Relaxed surfaces of Al4CO4 (Cmc21)

Miller indices refer to the conventional cell with roughly a = 5.7 Å, b = 8.5 Å, c = 9.1 Å. A slab's termination, or an adsorbate's site, needn't be the most stable one. Unless it was free, the lattice is the bulk crystal's, which may come from another functional.

A (010) slab (24 Al, 6 C and 24 O atoms), relaxed in r2SCAN+rVV10:
54
Lattice="5.7343 0 0 0 9.0706 0 0 0 27.6366" pbc="T T F"
O 0 5.319 7.327
C 2.867 7.37 7.83
Al 1.33 6.357 8.097
Al 4.405 6.357 8.097
Al 0 4.161 8.777
O 0 7.271 8.922
Al 2.867 8.659 9.139
O 1.506 4.896 9.214
O 4.229 4.896 9.214
O 0 2.662 9.726
O 1.484 0.309 10.016
O 4.25 0.309 10.016
Al 2.867 4.585 10.229
Al 0 8.331 10.303
Al 1.318 1.935 10.799
Al 4.416 1.935 10.799
C 2.867 2.948 11.242
O 2.867 5.957 11.355
O 0 1.497 11.999
C 0 7.555 12.093
Al 1.545 6.516 12.471
Al 4.19 6.516 12.471
Al 2.867 3.906 12.959
Al 0 0.104 13.189
O 1.39 4.93 13.336
O 4.344 4.93 13.336
O 2.867 7.355 13.33
O 1.39 0.395 14.301
O 4.344 0.395 14.301
O 2.867 2.82 14.307
Al 0 4.639 14.447
Al 2.867 8.441 14.678
Al 1.545 1.98 15.165
Al 4.19 1.98 15.165
C 0 3.02 15.544
O 0 6.033 15.637
O 2.867 1.422 16.282
C 2.867 7.483 16.394
Al 1.318 6.47 16.838
Al 4.416 6.47 16.838
Al 0 3.795 17.334
Al 2.867 0.049 17.408
O 1.484 4.844 17.62
O 4.25 4.844 17.62
O 0 7.198 17.911
O 1.506 0.36 18.422
O 4.229 0.36 18.422
Al 2.867 4.123 18.498
O 0 2.736 18.714
Al 0 8.697 18.86
Al 1.33 1.822 19.539
Al 4.405 1.822 19.539
C 2.867 2.835 19.807
O 0 0.783 20.31

A (010) slab (40 Al, 10 C and 40 O atoms), relaxed in r2SCAN+rVV10 with the first 36 atoms held:
90
Lattice="5.7343 0 0 0 9.0706 0 0 0 36.142" pbc="T T F"
O 2.867 2.717 14.318
Al 0 4.536 14.336
O 1.405 0.307 14.38
O 4.329 0.307 14.38
Al 2.867 8.343 14.682
Al 1.556 1.904 15.222
Al 4.178 1.904 15.222
C 0 2.951 15.477
O 0 5.952 15.465
O 2.867 1.417 16.424
C 2.867 7.487 16.412
Al 1.311 6.439 16.667
Al 4.424 6.439 16.667
Al 0 3.808 17.208
O 1.462 4.842 17.509
O 4.272 4.842 17.509
Al 2.867 0 17.553
O 0 7.253 17.571
O 1.462 0.307 18.633
O 4.272 0.307 18.633
O 0 2.717 18.571
Al 2.867 4.536 18.589
Al 0 8.343 18.934
Al 1.311 1.904 19.475
Al 4.424 1.904 19.475
C 2.867 2.951 19.73
O 2.867 5.952 19.718
O 0 1.417 20.677
C 0 7.487 20.665
Al 1.556 6.439 20.92
Al 4.178 6.439 20.92
Al 2.867 3.808 21.46
Al 0 0 21.806
O 1.405 4.842 21.762
O 4.329 4.842 21.762
O 2.867 7.253 21.824
O 0 5.236 7.332
C 2.867 7.284 7.838
Al 1.33 6.27 8.107
Al 4.405 6.27 8.107
Al 0 4.069 8.779
O 0 7.175 8.949
O 1.505 4.801 9.215
O 4.23 4.801 9.215
Al 2.867 8.565 9.153
O 0 2.57 9.736
O 1.484 0.215 10.033
O 4.25 0.215 10.033
Al 2.867 4.508 10.232
Al 0 8.243 10.324
Al 1.315 1.842 10.808
Al 4.419 1.842 10.808
C 2.867 2.857 11.229
O 2.867 5.929 11.305
O 0 1.411 12.024
C 0 7.49 12.127
Al 1.549 6.435 12.449
Al 4.186 6.435 12.449
Al 2.867 3.774 12.946
Al 0 0.035 13.249
O 1.402 4.82 13.257
O 4.332 4.82 13.257
O 2.867 7.244 13.347
O 2.867 2.709 22.795
O 1.402 0.285 22.885
O 4.332 0.285 22.885
Al 0 4.57 22.893
Al 2.867 8.31 23.196
Al 1.549 1.9 23.693
Al 4.186 1.9 23.693
C 0 2.955 24.015
O 0 5.946 24.118
O 2.867 1.394 24.837
C 2.867 7.392 24.913
Al 1.315 6.378 25.334
Al 4.419 6.378 25.334
Al 0 3.708 25.818
Al 2.867 9.043 25.91
O 1.484 4.751 26.109
O 4.25 4.751 26.109
O 0 7.106 26.406
O 1.505 0.266 26.927
O 4.23 0.266 26.927
Al 2.867 4.03 26.989
O 0 2.639 27.193
Al 0 8.604 27.363
Al 1.33 1.735 28.035
Al 4.405 1.735 28.035
C 2.867 2.748 28.304
O 0 0.701 28.81
